Relaxed crystal structures

ScHfC2N5 (Cmcm), relaxed in r2SCAN+rVV10:
{"group": "Cmcm", "cell": {"a": 3.247, "b": 9.259, "c": 12.699}, "sites": [["Sc", "4c", 0, 0.4248, 0.25], ["Hf", "4a", 0, 0, 0], ["C", "8f", 0, 0.2873, 0.651], ["N", "4c", 0, 0.6481, 0.25], ["N", "8f", 0, 0.1448, 0.6405], ["N", "8f", 0, 0.3873, 0.5739]]}

ScHfC2N5 (P-1), relaxed in r2SCAN+rVV10:
{"group": "P-1", "cell": {"a": 6.012, "b": 6.011, "c": 22.61, "alpha": 92.55, "beta": 84.9, "gamma": 120}, "sites": [["Sc", "2i", 0.3325, 0.6667, 0.0024], ["Sc", "2i", 0.9291, 0, 0.212], ["Sc", "2i", 0.595, 0.3334, 0.2143], ["Hf", "2i", 0.1864, -0.0008, 0.4407], ["Hf", "2i", 0.854, 0.3341, 0.4405], ["Hf", "2i", 0.5191, 0.6667, 0.4407], ["C", "2i", 0.3282, 0.0321, 0.1065], ["C", "2i", 0.9323, 0.3317, 0.1065], ["C", "2i", 0.6327, 0.6363, 0.1065], ["C", "2i", 0.8615, 0.6676, 0.3214], ["C", "2i", 0.2252, 0.301, 0.3214], ["C", "2i", 0.5918, 0.0314, 0.3214], ["N", "2i", 0.3852, 0.0012, 0.0548], ["N", "2i", 0.9805, 0.4024, 0.0548], ["N", "2i", 0.5794, 0.5965, 0.0548], ["N", "2i", 0.2803, 0.072, 0.1582], ["N", "2i", 0.8752, 0.2613, 0.1582], ["N", "2i", 0.6859, 0.6668, 0.1582], ["N", "2i", 0.839, 0.6679, 0.2682], ["N", "2i", 0.2426, 0.2609, 0.2682], ["N", "2i", 0.6495, 0.0714, 0.2682], ["N", "2i", 0.8781, 0.667, 0.375], ["N", "2i", 0.208, 0.3358, 0.375], ["N", "2i", 0.5394, -0.003, 0.375], ["N", "2i", 0.846, -0.0001, 0.4621], ["N", "2i", 0.1792, 0.6668, 0.4627], ["N", "2i", 0.5126, 0.3333, 0.4621]]}

ScHfC2N5 (P-1), relaxed in r2SCAN+rVV10:
{"group": "P-1", "cell": {"a": 3.309, "b": 6.053, "c": 9.71, "alpha": 107.3, "beta": 90.31, "gamma": 92.16}, "sites": [["Hf", "2i", 0.7501, 0.2592, 0.3716], ["Sc", "2i", 0.2324, 0.3512, 0.0845], ["C", "2i", 0.692, 0.6857, 0.3382], ["C", "2i", 0.3467, 0.8899, 0.1916], ["N", "2i", 0.2783, 0.7176, 0.0714], ["N", "2i", 0.2234, 0.1099, 0.2122], ["N", "2i", 0.7419, 0.4853, 0.2364], ["N", "2i", 0.555, 0.8808, 0.3148], ["N", "2i", 0.7591, 0.6848, 0.4766]]}

ScHfC2N5 (P21/m), relaxed in r2SCAN+rVV10:
{"group": "P2_1/m", "cell": {"a": 8.417, "b": 3.374, "c": 7.869, "beta": 100.95}, "sites": [["Hf", "2e", 0.9498, 0.25, 0.1601], ["Sc", "2e", 0.3131, 0.75, 0.2372], ["C", "2e", 0.583, 0.25, 0.1518], ["C", "2e", 0.8309, 0.75, 0.4746], ["N", "2e", 0.0802, 0.75, 0.1112], ["N", "2e", 0.682, 0.25, 0.0577], ["N", "2e", 0.8739, 0.75, 0.3361], ["N", "2e", 0.2066, 0.25, 0.3814], ["N", "2e", 0.4836, 0.25, 0.2477]]}

ScHfC2N5 (P63/mmc), relaxed in r2SCAN+rVV10:
{"group": "P6_3/mmc", "cell": {"a": 3.476, "c": 22.96}, "sites": [["Sc", "2a", 0, 0, 0], ["Hf", "2c", "1/3", "2/3", 0.25], ["N", "2b", 0, 0, 0.25], ["N", "4f", "1/3", "2/3", 0.0461], ["C", "4f", "1/3", "2/3", 0.1023], ["N", "4f", "1/3", "2/3", 0.1533]]}

ScHfC2N5 (Cc), relaxed in r2SCAN+rVV10:
{"group": "Cc", "cell": {"a": 13.367, "b": 5.412, "c": 5.618, "beta": 98.47}, "sites": [["Hf", "4a", 0.092, 0.1688, 0], ["Sc", "4a", 0.9033, 0.8336, -0.0322], ["N", "4a", 0.0003, 0.0303, 0.2336], ["N", "4a", 0.202, 0.0372, 0.3146], ["C", "4a", 0.294, 0.0577, 0.312], ["N", "4a", 0.384, 0.0635, 0.3019], ["N", "4a", 0.7911, 0.9582, 0.6455], ["C", "4a", 0.7018, 0.9433, 0.6618], ["N", "4a", 0.6109, 0.9462, 0.6828]]}

ScHfC2N5 (P21/m), relaxed in r2SCAN+rVV10:
{"group": "P2_1/m", "cell": {"a": 5.273, "b": 3.305, "c": 11.277, "beta": 100.98}, "sites": [["Hf", "2e", 0.7821, 0.25, 0.0787], ["Sc", "2e", 0.2968, 0.25, 0.3849], ["C", "2e", 0.3182, 0.75, 0.1671], ["C", "2e", 0.7993, 0.25, 0.3792], ["N", "2e", 0.0725, 0.75, 0.0956], ["N", "2e", 0.3624, 0.75, 0.2849], ["N", "2e", 0.5086, 0.75, 0.0978], ["N", "2e", 0.8839, 0.25, 0.287], ["N", "2e", 0.7246, 0.25, 0.4774]]}

ScHfC2N5 (C2/m), relaxed in r2SCAN+rVV10:
{"group": "C2/m", "cell": {"a": 6, "b": 10.423, "c": 22.603, "beta": 89.75}, "sites": [["Sc", "4g", 0, 0.3357, 0], ["Sc", "8j", 0.1697, 0.1656, 0.2141], ["Hf", "4i", 0.6667, 0, 0.4393], ["Hf", "8j", 0.1682, 0.1663, 0.4415], ["C", "4i", 0.3358, 0, 0.1071], ["C", "8j", 0.8355, 0.1978, 0.107], ["C", "4i", 0.0345, 0, 0.322], ["C", "8j", 0.4864, 0.1824, 0.322], ["N", "4i", 0.4031, 0, 0.056], ["N", "8j", 0.7978, 0.2006, 0.054], ["N", "4i", 0.2686, 0, 0.1582], ["N", "8j", 0.8731, 0.2008, 0.1601], ["N", "4i", 0.0771, 0, 0.2691], ["N", "8j", 0.4666, 0.2035, 0.2691], ["N", "4i", -0.0031, 0, 0.3753], ["N", "8j", 0.5035, 0.1638, 0.3753], ["N", "4i", 0.3338, 0, 0.4626], ["N", "8j", 0.8335, 0.1665, 0.4622]]}

ScHfC2N5 (P3c1), relaxed in r2SCAN+rVV10:
{"group": "P3c1", "cell": {"a": 5.688, "c": 24.438}, "sites": [["Sc", "2b", "1/3", "2/3", 0.0012], ["Sc", "2c", "2/3", "1/3", 0], ["Sc", "2a", 0, 0, 0.1886], ["Hf", "2c", "2/3", "1/3", 0.2173], ["Hf", "2b", "1/3", "2/3", 0.284], ["Hf", "2a", 0, 0, 0.3031], ["N", "6d", 0.3887, -0.002, 0.0522], ["C", "6d", 0.3719, 0.0255, 0.1013], ["N", "6d", 0.359, 0.0593, 0.1501], ["N", "6d", 0.6904, 0.0004, 0.2512], ["N", "6d", 0.2812, 0.932, 0.3512], ["C", "6d", 0.3369, 0.9707, 0.3998], ["N", "6d", 0.3895, 0.002, 0.4484]]}

ScHfC2N5 (P1), relaxed in r2SCAN+rVV10:
{"group": "P1", "cell": {"a": 5.82, "b": 5.532, "c": 12.466, "alpha": 80.06, "beta": 93.7, "gamma": 116.93}, "sites": [["Sc", "1a", 0.3333, 0.6667, 0], ["Sc", "1a", 0.6885, 0.3368, 0.0002], ["Sc", "1a", 0.0101, 0.8378, 0.3936], ["Hf", "1a", 0.6446, 0.1606, 0.4105], ["Hf", "1a", 0.0422, 0.1593, 0.5906], ["Hf", "1a", 0.6641, 0.4791, 0.594], ["C", "1a", 0.3689, 0.9464, 0.2004], ["C", "1a", 0.9755, 0.2511, 0.1962], ["C", "1a", 0.6705, 0.5673, 0.1972], ["C", "1a", 0.9834, 0.7171, 0.8011], ["C", "1a", 0.3687, 0.4101, 0.8008], ["C", "1a", 0.691, 0.0983, 0.8037], ["N", "1a", 0.3987, 0.9694, 0.103], ["N", "1a", 0.0117, 0.3484, 0.0992], ["N", "1a", 0.6095, 0.5739, 0.1016], ["N", "1a", 0.3454, 0.9305, 0.2985], ["N", "1a", 0.9316, 0.1554, 0.292], ["N", "1a", 0.7319, 0.5526, 0.2926], ["N", "1a", 0.7597, 0.872, 0.5019], ["N", "1a", -0.0746, 0.446, 0.4983], ["N", "1a", 0.3613, 0.1841, 0.5052], ["N", "1a", 0.9475, 0.7683, 0.7043], ["N", "1a", 0.3395, 0.3895, 0.7039], ["N", "1a", 0.7609, 0.1761, 0.7086], ["N", "1a", 0.0111, 0.6577, 0.8983], ["N", "1a", 0.405, 0.4289, 0.8965], ["N", "1a", 0.6202, 0.0287, 0.899]]}

ScHf3(CN2)3N3 (P21), relaxed in r2SCAN+rVV10:
{"group": "P2_1", "cell": {"a": 5.781, "b": 14.854, "c": 5.433, "beta": 116.14}, "sites": [["Sc", "2a", 0.8373, 0.326, 0.9575], ["Hf", "2a", 0.4678, 0.3384, 0.289], ["Hf", "2a", 0.8723, 0.4886, 0.3605], ["Hf", "2a", 0.491, 0.4914, 0.6811], ["N", "2a", 0.1682, 0.2463, 0.0075], ["N", "2a", 0.7581, 0.2391, 0.2395], ["N", "2a", 0.5501, 0.2423, 0.637], ["N", "2a", 0.588, 0.4144, 0.0369], ["N", "2a", 0.7524, 0.4117, 0.6093], ["N", "2a", 0.1879, 0.4171, 0.348], ["N", "2a", 0.7817, 0.584, 0.0121], ["N", "2a", 0.1707, 0.5799, 0.6423], ["N", "2a", 0.5916, 0.5858, 0.4199], ["C", "2a", 0.8103, 0.6648, 0.006], ["C", "2a", 0.2029, 0.6603, 0.7033], ["C", "2a", 0.5216, 0.6641, 0.3873]]}

ScHfC2N5 (P-1), relaxed in HSE06+D3:
{"group": "P-1", "cell": {"a": 5.996, "b": 5.996, "c": 22.494, "alpha": 92.55, "beta": 84.9, "gamma": 120.01}, "sites": [["Sc", "2i", 0.3325, 0.6667, 0.0026], ["Sc", "2i", 0.9294, 0, 0.2119], ["Sc", "2i", 0.5952, 0.3333, 0.2144], ["Hf", "2i", 0.8529, 0.001, 0.4414], ["Hf", "2i", 0.1861, 0.6658, 0.4391], ["Hf", "2i", 0.5205, 0.3334, 0.4414], ["C", "2i", 0.3279, 0.0316, 0.1065], ["C", "2i", 0.9329, 0.3318, 0.1065], ["C", "2i", 0.6327, 0.6365, 0.1065], ["C", "2i", 0.8636, 0.6673, 0.3212], ["C", "2i", 0.2248, 0.303, 0.3212], ["C", "2i", 0.5901, 0.0295, 0.3212], ["N", "2i", 0.3846, 0.0012, 0.0547], ["N", "2i", 0.9805, 0.4016, 0.0547], ["N", "2i", 0.5802, 0.5972, 0.0547], ["N", "2i", 0.2804, 0.0708, 0.1583], ["N", "2i", 0.8764, 0.2623, 0.1583], ["N", "2i", 0.6849, 0.6668, 0.1583], ["N", "2i", 0.8402, 0.668, 0.2681], ["N", "2i", 0.2428, 0.2616, 0.2681], ["N", "2i", 0.649, 0.0705, 0.2681], ["N", "2i", 0.8814, 0.6663, 0.3747], ["N", "2i", 0.2071, 0.3391, 0.3747], ["N", "2i", 0.5362, -0.006, 0.3748], ["N", "2i", 0.1794, 0, 0.462], ["N", "2i", 0.8459, 0.3335, 0.4625], ["N", "2i", 0.5125, 0.6666, 0.462]]}

ScHfC2N5 (P-1), relaxed in HSE06+D3:
{"group": "P-1", "cell": {"a": 3.296, "b": 6.007, "c": 9.662, "alpha": 107.37, "beta": 90.4, "gamma": 92.2}, "sites": [["Hf", "2i", 0.7495, 0.2605, 0.3717], ["Sc", "2i", 0.2325, 0.351, 0.0839], ["C", "2i", 0.6908, 0.6856, 0.3375], ["C", "2i", 0.3454, 0.8904, 0.1917], ["N", "2i", 0.2783, 0.718, 0.0711], ["N", "2i", 0.2237, 0.1109, 0.2122], ["N", "2i", 0.7427, 0.4857, 0.2352], ["N", "2i", 0.5516, 0.8808, 0.3148], ["N", "2i", 0.7585, 0.683, 0.4755]]}

ScHfC2N5 (C2), relaxed in r2SCAN+rVV10:
{"group": "C2", "cell": {"a": 7.844, "b": 9.872, "c": 5.701, "beta": 98.59}, "sites": [["Sc", "4c", 0.1736, 0, 0.3031], ["Hf", "4c", 0.1655, 0.169, 0.7999], ["C", "4c", 0.0444, 0.7313, 0.7704], ["C", "4c", 0.0498, 0.4383, 0.2665], ["N", "2a", 0, 0.073, 0], ["N", "2b", 0, 0.1066, 0.5], ["N", "4c", 0.0871, 0.3776, 0.7735], ["N", "4c", 0.0945, 0.7891, 0.2749], ["N", "4c", 0.1798, 0.6705, 0.8225], ["N", "4c", 0.1839, 0.5009, 0.3129]]}

ScHfC2N5 (C2), relaxed in HSE06+D3:
{"group": "C2", "cell": {"a": 7.81, "b": 9.839, "c": 5.677, "beta": 98.55}, "sites": [["Sc", "4c", 0.1731, 0, 0.303], ["Hf", "4c", 0.1656, 0.1692, 0.7998], ["C", "4c", 0.0448, 0.7314, 0.7701], ["C", "4c", 0.0496, 0.4386, 0.2667], ["N", "2a", 0, 0.0727, 0], ["N", "2b", 0, 0.1063, 0.5], ["N", "4c", 0.0875, 0.3783, 0.7738], ["N", "4c", 0.0939, 0.7894, 0.2747], ["N", "4c", 0.18, 0.6704, 0.8216], ["N", "4c", 0.1836, 0.5009, 0.3138]]}
